Relaxed structures from a DFT study of Ge on P's site at the coherent twin boundary on (111) in GaP (F-43m); a rotation twin

They can include metastable forms, forms that only their symmetry keeps from distorting, and reference structures, such as a clean host or a free molecule. Many lattices were held, and may come from another functional. Learned potentials proposed many of the starting structures, and made any amorphous part.

A periodic cell with the fault and a point defect at one site (144 Ga, 1 Ge and 143 P atoms, charge -1), relaxed in r2SCAN:
288
Lattice="11.5961 -6.695 0 0 13.3901 0 0 0 37.8991" pbc="T T T"
Ga 0.004 0.002 -0.003
Ga 7.727 0.002 -0.003
Ga 3.866 6.691 -0.004
P 3.865 -0.004 2.329
P 1.929 3.35 2.329
P 5.801 3.349 2.329
P 5.797 -3.346 2.355
P 9.665 -3.347 2.354
P 0.004 0.002 2.358
P 7.727 0.002 2.358
P 9.662 3.348 2.354
P 0 6.694 2.355
P 3.865 6.691 2.358
P 7.731 6.694 2.354
P 1.933 10.043 2.354
Ga 7.731 -4.463 3.143
Ga 9.661 -1.114 3.147
Ga 3.865 2.232 3.141
Ga 9.666 5.581 3.146
Ga 0 8.927 3.143
Ga 3.865 8.924 3.147
Ga 1.942 -1.112 3.152
Ga 5.789 -1.111 3.152
Ga 0.009 2.238 3.152
Ga 7.723 2.238 3.152
Ga 1.932 5.569 3.152
Ga 5.799 5.569 3.151
P 7.73 -4.464 5.508
P 11.576 -4.474 5.517
P 5.817 -1.129 5.517
P 9.668 -1.119 5.512
Ge 3.865 2.232 5.513
P 7.751 2.221 5.517
P 1.931 5.602 5.517
P 5.799 5.602 5.517
P 9.659 5.577 5.512
P 0 8.926 5.508
P 3.865 8.932 5.512
P 1.913 12.261 5.517
Ga 3.865 -2.221 6.287
Ga 7.737 -2.24 6.29
Ga 1.931 1.114 6.296
Ga 5.8 1.114 6.296
Ga 9.674 1.115 6.29
Ga 0.009 4.458 6.287
Ga 3.866 4.465 6.295
Ga 7.721 4.458 6.287
Ga 11.59 4.454 6.29
Ga 1.928 7.82 6.29
Ga 5.803 7.82 6.29
Ga 9.653 7.81 6.29
P 3.865 -2.228 8.662
P 7.735 -2.232 8.665
P 1.912 1.104 8.676
P 5.818 1.104 8.676
P 9.665 1.112 8.664
P 0.003 4.461 8.662
P 3.865 4.486 8.676
P 7.727 4.461 8.662
P 11.591 4.463 8.665
P 1.935 7.814 8.665
P 5.795 7.814 8.665
P 9.661 7.807 8.665
Ga 9.666 -3.35 9.45
Ga 5.799 -3.344 9.45
Ga 3.865 0.01 9.444
Ga 1.941 3.342 9.444
Ga 5.789 3.342 9.444
Ga 9.661 3.345 9.449
Ga 0.003 6.694 9.45
Ga 7.727 6.694 9.449
Ga 1.931 10.046 9.449
Ga 7.734 -0.002 9.47
Ga 3.865 6.699 9.47
Ga 11.592 6.693 9.47
P 5.799 -3.346 11.837
P 9.664 -3.35 11.837
P 3.865 0 11.834
P 1.933 3.347 11.835
P 5.797 3.346 11.835
P 9.662 3.345 11.837
P 0.002 6.694 11.838
P 7.728 6.694 11.837
P 1.931 10.044 11.837
P 7.737 -0.004 11.852
P 3.865 6.702 11.852
P 11.589 6.691 11.853
Ga 3.865 -2.23 12.622
Ga 7.733 -2.236 12.628
Ga 1.932 1.115 12.621
Ga 5.797 1.115 12.622
Ga 9.667 1.115 12.628
Ga 0.002 4.461 12.622
Ga 3.865 4.463 12.621
Ga 7.728 4.461 12.622
Ga 11.593 4.459 12.628
Ga 1.931 7.814 12.628
Ga 5.799 7.814 12.628
Ga 9.659 7.81 12.628
P 9.661 -5.579 14.998
P 3.865 -2.232 14.993
P 7.731 -2.234 14.998
P 1.932 1.115 14.994
P 5.798 1.115 14.994
P 9.665 1.116 14.998
P 0 4.463 14.994
P 3.865 4.463 14.994
P 7.731 4.463 14.993
P 1.931 7.812 14.998
P 5.8 7.812 14.998
P -0.001 11.156 14.998
Ga 7.731 -4.464 15.785
Ga 1.933 -1.116 15.778
Ga 5.797 -1.116 15.778
Ga 9.663 -1.117 15.78
Ga 0 2.231 15.778
Ga 3.865 2.231 15.778
Ga 7.73 2.231 15.778
Ga 1.933 5.578 15.778
Ga 5.798 5.578 15.778
Ga 9.662 5.578 15.78
Ga 0 8.926 15.785
Ga 3.865 8.927 15.779
P 1.933 -1.116 18.149
P 5.798 -1.117 18.15
P 0 2.231 18.15
P 3.865 2.231 18.149
P 7.73 2.231 18.15
P 1.932 5.579 18.15
P 5.798 5.578 18.149
P 7.731 -4.464 18.155
P 9.664 -1.117 18.15
P 9.663 5.578 18.15
P 0 8.926 18.155
P 3.865 8.927 18.15
Ga 5.797 -3.348 18.938
Ga 9.664 -3.348 18.937
Ga 0 -0.001 18.936
Ga 3.865 0 18.936
Ga 7.73 -0.001 18.935
Ga 1.932 3.347 18.936
Ga 5.798 3.347 18.936
Ga 9.662 3.347 18.937
Ga 0 6.694 18.938
Ga 3.865 6.694 18.935
Ga 7.73 6.693 18.937
Ga 1.933 10.043 18.937
P 5.798 -3.348 21.306
P 9.664 -3.348 21.306
P 0 -0.001 21.305
P 3.865 0 21.305
P 7.731 -0.001 21.305
P 1.933 3.347 21.305
P 5.798 3.347 21.305
P 9.663 3.347 21.306
P 0 6.694 21.306
P 3.865 6.694 21.305
P 7.73 6.694 21.306
P 1.933 10.042 21.306
Ga 9.663 -5.58 22.093
Ga 3.865 -2.232 22.094
Ga 7.731 -2.232 22.093
Ga 1.933 1.115 22.093
Ga 5.798 1.115 22.093
Ga 9.663 1.115 22.093
Ga 0 4.462 22.094
Ga 3.865 4.463 22.093
Ga 7.73 4.462 22.094
Ga 1.933 7.81 22.093
Ga 5.798 7.81 22.093
Ga 0 11.158 22.093
P 9.664 -5.58 24.46
P 3.866 -2.232 24.46
P 7.731 -2.232 24.46
P 1.933 1.115 24.46
P 5.798 1.115 24.46
P 9.664 1.115 24.46
P 0 4.463 24.46
P 3.865 4.463 24.46
P 7.731 4.463 24.46
P 1.933 7.81 24.46
P 5.798 7.81 24.46
P 0 11.158 24.46
Ga 7.731 -4.464 25.249
Ga 1.933 -1.117 25.25
Ga 5.798 -1.116 25.25
Ga 9.663 -1.117 25.25
Ga 0 2.231 25.25
Ga 3.865 2.231 25.25
Ga 7.731 2.231 25.25
Ga 1.933 5.578 25.25
Ga 5.798 5.579 25.25
Ga 9.663 5.578 25.25
Ga 0 8.926 25.249
Ga 3.865 8.926 25.25
P 7.731 -4.464 27.613
P 1.933 -1.117 27.613
P 5.798 -1.117 27.613
P 9.663 -1.116 27.613
P 0 2.232 27.613
P 3.865 2.231 27.614
P 7.731 2.232 27.613
P 1.932 5.579 27.613
P 5.798 5.578 27.613
P 9.663 5.579 27.613
P 0 8.926 27.613
P 3.865 8.926 27.614
Ga 5.798 -3.348 28.411
Ga 9.663 -3.348 28.41
Ga 0 0 28.409
Ga 3.865 -0.001 28.411
Ga 7.73 0 28.409
Ga 1.933 3.347 28.411
Ga 5.798 3.347 28.411
Ga 9.664 3.347 28.41
Ga 0 6.695 28.411
Ga 3.865 6.694 28.409
Ga 7.731 6.695 28.41
Ga 1.932 10.042 28.41
P 5.798 -3.348 30.786
P 9.663 -3.348 30.785
P 0.001 0 30.783
P 3.865 0 30.785
P 7.729 0.001 30.783
P 1.933 3.347 30.785
P 5.798 3.347 30.786
P 9.664 3.347 30.785
P 0 6.695 30.785
P 3.865 6.693 30.783
P 7.731 6.695 30.785
P 1.933 10.042 30.785
Ga 7.731 -4.464 31.582
Ga 1.933 -1.116 31.58
Ga 5.798 -1.116 31.58
Ga 9.661 -1.115 31.578
Ga 0 2.232 31.58
Ga 3.865 2.231 31.582
Ga 7.731 2.231 31.58
Ga 1.933 5.579 31.58
Ga 5.798 5.579 31.58
Ga 9.666 5.58 31.578
Ga 0 8.927 31.582
Ga 3.865 8.924 31.578
P 7.731 -4.464 33.943
P 1.933 -1.117 33.939
P 5.797 -1.117 33.939
P 9.658 -1.113 33.937
P 0 2.232 33.939
P 3.865 2.231 33.942
P 7.731 2.232 33.939
P 1.932 5.579 33.939
P 5.799 5.579 33.94
P 9.668 5.582 33.937
P 0 8.926 33.943
P 3.865 8.921 33.937
Ga 9.664 -5.578 34.737
Ga 7.73 -2.231 34.737
Ga 11.59 -2.229 34.727
Ga 1.932 1.115 34.736
Ga 5.799 1.115 34.736
Ga 9.662 1.117 34.737
Ga 3.865 4.464 34.736
Ga 7.737 4.467 34.728
Ga 1.933 7.809 34.737
Ga 5.799 7.809 34.737
Ga 0.002 11.159 34.737
Ga 3.865 11.152 34.727
P 9.666 -5.577 37.098
P 7.728 -2.23 37.098
P 11.587 -2.226 37.083
P 1.934 1.116 37.095
P 5.797 1.116 37.094
P 9.661 1.118 37.098
P 3.865 4.462 37.095
P 7.74 4.469 37.084
P 1.932 7.808 37.098
P 5.798 7.808 37.098
P 3.865 11.147 37.084
P 0.003 11.16 37.098
Ga 9.662 -3.345 37.892
Ga 3.865 -0.015 37.882
Ga 11.593 0 37.892
Ga 1.92 3.355 37.882
Ga 5.81 3.355 37.882
Ga 9.665 3.351 37.892
Ga 7.734 6.695 37.892
Ga 1.934 10.04 37.892
Ga 5.797 10.04 37.892

A periodic cell with the fault and a point defect at one site (144 Ga, 1 Ge and 143 P atoms, charge -1), relaxed in r2SCAN:
288
Lattice="11.5961 -6.695 0 0 13.3901 0 0 0 37.8991" pbc="T T T"
P 5.802 -3.349 2.355
P 9.669 -3.349 2.355
P 0.005 -0.002 2.356
P 3.87 -0.002 2.356
P 7.736 -0.001 2.355
P 1.938 3.346 2.356
P 5.803 3.346 2.356
P 9.668 3.346 2.355
P 0.005 6.693 2.355
P 3.87 6.693 2.355
P 7.735 6.693 2.355
P 1.938 10.041 2.355
Ga 7.736 -4.465 3.144
Ga 1.938 -1.117 3.147
Ga 5.803 -1.117 3.147
Ga 9.668 -1.118 3.146
Ga 0.005 2.23 3.147
Ga 3.87 2.23 3.147
Ga 7.736 2.23 3.147
Ga 1.938 5.578 3.147
Ga 5.803 5.578 3.147
Ga 9.668 5.578 3.146
Ga 0.005 8.925 3.144
Ga 3.87 8.925 3.146
P 7.736 -4.465 5.506
P 1.938 -1.117 5.51
P 5.804 -1.117 5.51
P 9.669 -1.117 5.509
P 0.006 2.23 5.51
P 3.871 2.23 5.51
P 7.736 2.23 5.51
P 1.938 5.578 5.51
P 5.804 5.578 5.51
P 9.669 5.578 5.509
P 0.006 8.925 5.506
P 3.871 8.925 5.509
Ga 9.668 -5.58 6.301
Ga 3.871 -2.233 6.302
Ga 7.737 -2.234 6.301
Ga 1.939 1.115 6.304
Ga 5.804 1.114 6.304
Ga 9.67 1.115 6.301
Ga 0.005 4.462 6.303
Ga 3.871 4.462 6.303
Ga 7.737 4.462 6.303
Ga 1.937 7.81 6.301
Ga 5.805 7.81 6.301
Ga 0.006 11.155 6.301
P 9.666 -5.58 8.66
P 3.87 -2.234 8.662
P 7.737 -2.236 8.66
P 1.937 1.114 8.663
P 5.804 1.114 8.663
P 9.671 1.115 8.66
P 0.005 4.462 8.663
P 3.87 4.463 8.663
P 7.736 4.462 8.663
P 1.936 7.812 8.66
P 5.805 7.812 8.66
P 0.004 11.154 8.66
Ga 5.803 -3.348 9.464
Ga 9.669 -3.349 9.464
Ga 3.87 -0.002 9.463
Ga 7.74 -0.004 9.455
Ga 1.937 3.347 9.463
Ga 5.804 3.347 9.463
Ga 9.668 3.346 9.464
Ga 0.006 6.694 9.464
Ga 3.87 6.699 9.455
Ga 7.735 6.694 9.464
Ga 1.938 10.042 9.464
Ga 0 13.386 9.455
P 5.801 -3.346 11.836
P 9.668 -3.35 11.836
P 3.868 0.001 11.833
P 7.743 -0.006 11.822
P 1.937 3.346 11.833
P 5.8 3.346 11.833
P 9.664 3.345 11.836
P 0.005 6.694 11.836
P 3.868 6.705 11.822
P 7.731 6.694 11.836
P 11.59 6.689 11.822
P 1.935 10.044 11.836
Ga 3.867 -2.228 12.634
Ga 7.736 -2.232 12.632
Ga 1.923 1.108 12.622
Ga 5.813 1.108 12.622
Ga 9.667 1.113 12.632
Ga 0.006 4.461 12.634
Ga 3.868 4.477 12.622
Ga 7.73 4.461 12.634
Ga 1.937 7.812 12.632
Ga 5.799 7.812 12.632
Ga 9.665 7.808 12.632
Ga 0 11.158 12.632
P 9.665 -5.579 14.992
P 3.865 -2.228 14.995
P 7.73 -2.231 14.992
P 1.929 1.114 14.967
P 5.802 1.114 14.967
P 9.663 1.116 14.992
P 0.003 4.462 14.995
P 3.866 4.468 14.967
P 7.728 4.462 14.995
P 1.934 7.81 14.992
P 5.798 7.81 14.992
P 0.001 11.16 14.992
Ga 7.731 -4.464 15.78
Ga 1.932 -1.106 15.788
Ga 5.798 -1.106 15.788
Ga 9.665 -1.117 15.783
Ga 0.008 2.227 15.788
Ga 3.865 2.232 15.778
Ga 7.722 2.226 15.788
Ga 1.941 5.574 15.788
Ga 5.789 5.575 15.788
Ga 9.661 5.578 15.783
Ga 0 8.927 15.78
Ga 3.865 8.929 15.783
P 7.729 -4.462 18.145
P 9.656 -1.113 18.149
Ge 3.863 2.233 18.149
P 11.594 2.233 18.145
P 9.666 5.583 18.149
P 3.863 8.922 18.149
P 11.573 -4.453 18.153
P 5.797 -1.138 18.153
P 7.75 2.242 18.153
P 1.911 5.593 18.153
P 5.815 5.593 18.153
P 1.928 12.251 18.153
Ga 9.65 -3.346 18.927
Ga 0.007 0.006 18.924
Ga 3.862 -0.003 18.934
Ga 7.718 0.006 18.924
Ga 11.587 0.009 18.927
Ga 5.798 3.35 18.934
Ga 9.671 3.349 18.927
Ga 1.927 3.35 18.934
Ga 3.863 6.684 18.924
Ga 7.734 6.704 18.927
Ga 1.926 10.034 18.927
Ga 5.8 10.034 18.927
P 9.657 -3.342 21.303
P -0.001 0.003 21.299
P 3.861 -0.022 21.316
P 7.723 0.003 21.299
P 11.587 0.001 21.303
P 1.909 3.36 21.315
P 5.814 3.36 21.315
P 9.661 3.353 21.303
P 3.861 6.692 21.299
P 7.731 6.696 21.303
P 1.931 10.04 21.303
P 5.791 10.04 21.303
Ga 9.662 -5.576 22.083
Ga 7.723 -2.229 22.083
Ga 11.588 -2.229 22.103
Ga 1.937 1.122 22.079
Ga 5.785 1.122 22.079
Ga 9.656 1.119 22.083
Ga 3.861 4.454 22.079
Ga 7.73 4.467 22.103
Ga 1.928 7.808 22.083
Ga 5.794 7.808 22.083
Ga -0.001 11.161 22.083
Ga 3.86 11.155 22.103
P 9.66 -5.577 24.459
P 7.723 -2.23 24.459
P 11.582 -2.226 24.474
P 1.927 1.117 24.457
P 5.793 1.117 24.457
P 9.656 1.119 24.459
P 3.86 4.465 24.457
P 7.734 4.469 24.474
P 11.593 4.465 24.459
P 1.927 7.809 24.459
P 5.793 7.809 24.459
P 3.86 11.149 24.474
Ga 11.593 -4.461 25.244
Ga 1.929 -1.114 25.244
Ga 5.791 -1.114 25.244
Ga 3.86 2.233 25.241
Ga 7.724 2.233 25.244
Ga 11.591 2.233 25.241
Ga 1.928 5.578 25.244
Ga 5.792 5.578 25.244
Ga 7.726 8.928 25.241
Ga 9.651 -1.111 25.25
Ga 9.664 5.584 25.25
Ga 3.86 8.92 25.25
P 11.591 -4.463 27.617
P 5.794 -1.115 27.617
P 9.655 -1.113 27.62
P 3.861 2.232 27.614
P 7.726 2.232 27.617
P 11.592 2.232 27.614
P 1.928 5.58 27.617
P 5.794 5.58 27.617
P 9.663 5.582 27.62
P 3.861 8.923 27.62
P 7.726 8.927 27.614
P 1.928 12.275 27.617
Ga 11.594 -6.693 28.41
Ga 9.659 -3.347 28.406
Ga 3.861 0.001 28.406
Ga 7.724 0.002 28.41
Ga 11.591 0.001 28.406
Ga 1.928 3.348 28.406
Ga 5.793 3.348 28.405
Ga 9.659 3.348 28.406
Ga 3.861 6.693 28.41
Ga 7.727 6.696 28.406
Ga 1.928 10.043 28.406
Ga 5.793 10.043 28.406
P 11.595 -6.694 30.792
P 9.661 -3.347 30.789
P 3.863 0 30.789
P 7.727 0.001 30.792
P 11.594 0 30.789
P 1.93 3.348 30.789
P 5.796 3.348 30.789
P 9.661 3.348 30.789
P 3.863 6.694 30.792
P 7.729 6.695 30.789
P 1.93 10.042 30.789
P 5.796 10.042 30.789
Ga 7.729 -4.463 31.578
Ga 11.594 -4.462 31.578
Ga 1.932 -1.116 31.578
Ga 5.795 -1.116 31.578
Ga 9.661 -1.116 31.578
Ga 3.863 2.232 31.577
Ga 7.729 2.232 31.578
Ga 11.594 2.232 31.578
Ga 1.93 5.579 31.578
Ga 5.797 5.579 31.578
Ga 9.662 5.579 31.578
Ga 3.863 8.926 31.578
P 7.731 -4.464 33.945
P 1.933 -1.117 33.945
P 5.798 -1.117 33.945
P 9.664 -1.117 33.945
P 0 2.231 33.945
P 3.865 2.231 33.945
P 7.731 2.231 33.946
P 1.932 5.578 33.945
P 5.798 5.578 33.945
P 9.663 5.578 33.945
P 0 8.926 33.945
P 3.865 8.926 33.945
Ga 9.664 -5.58 34.733
Ga 3.866 -2.232 34.733
Ga 7.731 -2.232 34.733
Ga 1.933 1.115 34.733
Ga 5.798 1.115 34.733
Ga 9.663 1.115 34.733
Ga 0 4.462 34.733
Ga 3.865 4.463 34.733
Ga 7.731 4.463 34.733
Ga 1.933 7.81 34.733
Ga 5.798 7.81 34.733
Ga 0 11.158 34.733
P 9.666 -5.581 37.1
P 3.868 -2.233 37.1
P 7.734 -2.233 37.1
P 1.935 1.115 37.1
P 5.801 1.115 37.1
P 9.666 1.114 37.1
P 0.003 4.462 37.1
P 3.868 4.462 37.1
P 7.733 4.462 37.1
P 1.935 7.81 37.1
P 5.801 7.81 37.1
P 0.003 11.157 37.1
Ga 5.801 -3.349 37.889
Ga 9.667 -3.349 37.889
Ga 0.003 -0.001 37.89
Ga 3.868 -0.001 37.89
Ga 7.734 -0.001 37.89
Ga 1.936 3.346 37.89
Ga 5.801 3.346 37.89
Ga 9.666 3.346 37.889
Ga 0.003 6.694 37.889
Ga 3.868 6.694 37.89
Ga 7.734 6.694 37.889
Ga 1.936 10.042 37.889

A periodic cell with the fault and a point defect at one site (144 Ga, 1 Ge and 143 P atoms, charge -1), relaxed in r2SCAN:
288
Lattice="11.5961 -6.695 0 0 13.3901 0 0 0 37.8991" pbc="T T T"
P 9.662 -3.325 2.36
P 3.886 -0.011 2.359
P 7.73 -0.001 2.351
P 5.792 3.343 2.355
P 9.644 3.334 2.359
P 1.933 3.37 2.36
P 0 6.7 2.355
P 3.865 6.694 2.351
P 7.71 6.684 2.359
P 1.951 10.029 2.359
P 5.803 10.038 2.355
Ge -0.001 13.389 2.354
Ga 7.741 -4.47 3.13
Ga 1.935 -1.118 3.14
Ga 5.808 -1.118 3.134
Ga 9.659 -1.107 3.133
Ga 0 2.233 3.139
Ga 3.855 2.225 3.13
Ga 7.725 2.222 3.133
Ga 1.937 5.588 3.133
Ga 5.788 5.577 3.133
Ga 9.661 5.577 3.14
Ga 0 8.938 3.13
Ga 3.871 8.918 3.133
P 5.801 -1.122 5.509
P 9.666 -1.113 5.509
P 3.862 2.228 5.506
P 7.726 2.23 5.509
P 0 2.253 5.521
P 1.931 5.582 5.509
P 5.796 5.573 5.509
P 9.644 5.566 5.521
P 0 8.93 5.506
P 3.871 8.925 5.509
P 7.735 8.922 5.506
P 1.953 12.261 5.521
Ga 7.736 -2.235 6.289
Ga 1.925 1.109 6.284
Ga 5.795 1.111 6.289
Ga 9.663 1.119 6.289
Ga 0 4.466 6.308
Ga 3.862 4.46 6.289
Ga 7.728 4.46 6.308
Ga 1.934 7.814 6.289
Ga 5.802 7.806 6.289
Ga 9.673 7.804 6.285
Ga 0.001 11.167 6.285
Ga 3.869 11.155 6.308
P 9.664 -5.58 8.662
P 3.876 -2.239 8.677
P 7.735 -2.234 8.664
P 1.935 1.115 8.662
P 5.797 1.112 8.664
P 9.664 1.117 8.664
P 0.001 4.472 8.677
P 3.864 4.461 8.664
P 7.723 4.457 8.678
P 1.935 7.812 8.664
P 5.801 7.807 8.664
P 0.001 11.156 8.663
Ga 5.806 -3.353 9.46
Ga 9.667 -3.35 9.454
Ga 0.002 -0.001 9.451
Ga 3.865 -0.003 9.455
Ga 7.732 -0.002 9.452
Ga 1.932 3.345 9.455
Ga 5.793 3.342 9.461
Ga 9.665 3.348 9.455
Ga 0.001 6.701 9.46
Ga 3.867 6.693 9.452
Ga 7.734 6.692 9.455
Ga 1.934 10.043 9.455
P 5.803 -3.351 11.844
P 9.666 -3.349 11.84
P 0.002 -0.001 11.837
P 3.867 -0.002 11.84
P 7.733 -0.001 11.838
P 1.934 3.346 11.84
P 5.796 3.344 11.844
P 9.665 3.347 11.84
P 0.002 6.698 11.844
P 3.867 6.694 11.839
P 7.732 6.694 11.84
P 1.935 10.042 11.84
Ga 9.666 -5.581 12.626
Ga 3.868 -2.234 12.626
Ga 7.734 -2.232 12.628
Ga 1.934 1.114 12.626
Ga 5.799 1.113 12.628
Ga 9.664 1.116 12.628
Ga 0.002 4.463 12.626
Ga 3.865 4.463 12.628
Ga 7.731 4.462 12.626
Ga 1.936 7.811 12.628
Ga 5.8 7.808 12.628
Ga 0.002 11.158 12.626
P 9.666 -5.58 14.995
P 3.868 -2.232 14.996
P 7.733 -2.232 14.997
P 1.935 1.115 14.995
P 5.8 1.115 14.997
P 9.665 1.115 14.997
P 0.002 4.463 14.996
P 3.867 4.463 14.997
P 7.732 4.463 14.996
P 1.935 7.81 14.997
P 5.8 7.81 14.997
P 0.002 11.158 14.995
Ga 7.733 -4.464 15.782
Ga 1.935 -1.117 15.782
Ga 5.8 -1.117 15.783
Ga 9.665 -1.117 15.783
Ga 0.002 2.231 15.782
Ga 3.867 2.231 15.782
Ga 7.733 2.231 15.783
Ga 1.934 5.579 15.783
Ga 5.8 5.579 15.783
Ga 9.665 5.578 15.782
Ga 0.002 8.927 15.782
Ga 3.867 8.926 15.783
P 7.732 -4.463 18.151
P 1.935 -1.116 18.151
P 5.8 -1.116 18.152
P 9.665 -1.116 18.152
P 0.002 2.232 18.151
P 3.867 2.232 18.151
P 7.733 2.232 18.152
P 1.934 5.579 18.152
P 5.8 5.579 18.152
P 9.665 5.579 18.151
P 0.002 8.927 18.151
P 3.867 8.927 18.152
Ga 5.8 -3.347 18.94
Ga 9.665 -3.348 18.939
Ga 0.002 0 18.939
Ga 3.867 0 18.939
Ga 7.732 0 18.939
Ga 1.934 3.347 18.939
Ga 5.8 3.348 18.94
Ga 9.665 3.348 18.939
Ga 0.002 6.695 18.94
Ga 3.867 6.695 18.939
Ga 7.733 6.695 18.939
Ga 1.934 10.043 18.939
P 5.799 -3.346 21.306
P 9.664 -3.347 21.306
P 0.001 0.001 21.306
P 3.866 0.001 21.306
P 7.732 0.001 21.306
P 1.934 3.348 21.306
P 5.799 3.349 21.306
P 9.664 3.348 21.306
P 0.001 6.696 21.306
P 3.866 6.696 21.306
P 7.732 6.696 21.306
P 1.933 10.043 21.306
Ga 9.664 -5.578 22.096
Ga 3.866 -2.231 22.096
Ga 7.732 -2.231 22.095
Ga 1.934 1.117 22.096
Ga 5.799 1.117 22.095
Ga 9.664 1.117 22.096
Ga 0.001 4.464 22.096
Ga 3.866 4.464 22.096
Ga 7.732 4.464 22.096
Ga 1.933 7.812 22.095
Ga 5.799 7.812 22.095
Ga 0.001 11.159 22.096
P 9.663 -5.578 24.461
P 3.865 -2.23 24.461
P 7.73 -2.23 24.46
P 1.933 1.117 24.461
P 5.798 1.118 24.46
P 9.664 1.117 24.46
P 0 4.465 24.461
P 3.866 4.465 24.46
P 7.731 4.465 24.461
P 1.932 7.812 24.46
P 5.798 7.813 24.46
P 0 11.16 24.461
Ga 7.731 -4.462 25.252
Ga 1.933 -1.114 25.252
Ga 5.798 -1.114 25.251
Ga 9.663 -1.115 25.251
Ga 0 2.233 25.252
Ga 3.865 2.233 25.252
Ga 7.731 2.233 25.251
Ga 1.933 5.58 25.251
Ga 5.798 5.582 25.251
Ga 9.663 5.581 25.252
Ga 0 8.928 25.252
Ga 3.865 8.928 25.251
P 7.729 -4.461 27.614
P 1.932 -1.114 27.614
P 5.797 -1.113 27.613
P 9.661 -1.114 27.612
P -0.001 2.234 27.614
P 3.865 2.234 27.614
P 7.73 2.233 27.613
P 1.932 5.581 27.613
P 5.797 5.582 27.613
P 9.662 5.581 27.614
P -0.001 8.928 27.614
P 3.864 8.928 27.613
Ga 11.595 -6.693 28.413
Ga 5.795 -3.344 28.41
Ga 9.662 -3.345 28.411
Ga 3.864 0.002 28.411
Ga 7.73 0.002 28.413
Ga 11.595 0 28.41
Ga 1.932 3.35 28.411
Ga 9.662 3.349 28.411
Ga 5.799 3.351 28.41
Ga 3.864 6.697 28.413
Ga 7.729 6.697 28.411
Ga 1.932 10.044 28.411
P 11.595 -6.693 30.786
P 5.792 -3.343 30.781
P 9.661 -3.346 30.783
P 3.864 0.003 30.784
P 7.729 0.002 30.787
P 11.595 -0.004 30.781
P 1.932 3.349 30.784
P 9.663 3.348 30.784
P 5.802 3.352 30.781
P 3.864 6.697 30.787
P 7.729 6.698 30.784
P 1.931 10.044 30.783
Ga 7.724 -4.458 31.573
Ga 1.932 -1.115 31.582
Ga 5.796 -1.113 31.583
Ga 9.662 -1.116 31.583
Ga -0.001 2.234 31.582
Ga 3.87 2.237 31.574
Ga 7.731 2.234 31.583
Ga 1.932 5.579 31.583
Ga 5.798 5.582 31.583
Ga 9.662 5.58 31.582
Ga -0.001 8.922 31.574
Ga 3.862 8.929 31.583
P 7.721 -4.458 33.928
P 11.595 -4.464 33.939
P 1.93 -1.114 33.939
P 5.795 -1.114 33.943
P 9.662 -1.117 33.942
P 3.873 2.238 33.928
P 7.731 2.234 33.942
P 11.595 2.223 33.928
P 1.931 5.578 33.942
P 5.799 5.581 33.942
P 9.663 5.581 33.938
P 3.862 8.929 33.942
Ga 9.65 -5.571 34.726
Ga 3.86 -2.229 34.738
Ga 7.727 -2.231 34.735
Ga 11.595 -2.235 34.739
Ga 1.944 1.124 34.726
Ga 5.798 1.119 34.735
Ga 9.663 1.115 34.735
Ga 3.866 4.464 34.736
Ga 7.733 4.466 34.738
Ga 11.595 4.45 34.726
Ga 1.93 7.81 34.735
Ga 5.796 7.814 34.735
P 9.658 -5.577 37.072
P 3.862 -2.23 37.1
P 7.731 -2.233 37.097
P 1.935 1.118 37.071
P 5.795 1.116 37.097
P 9.663 1.117 37.097
P -0.001 4.461 37.1
P 3.863 4.462 37.097
P 7.732 4.465 37.1
P 1.931 7.812 37.097
P 5.798 7.81 37.097
P -0.001 11.154 37.072
Ga 9.663 -3.357 37.894
Ga 5.795 -3.347 37.888
Ga -0.001 0.001 37.882
Ga 3.856 0.005 37.893
Ga 7.73 0 37.885
Ga 1.932 3.338 37.894
Ga 5.799 3.349 37.888
Ga 9.671 3.353 37.893
Ga -0.001 6.693 37.888
Ga 3.864 6.695 37.885
Ga 7.738 6.7 37.893
Ga 1.923 10.047 37.893
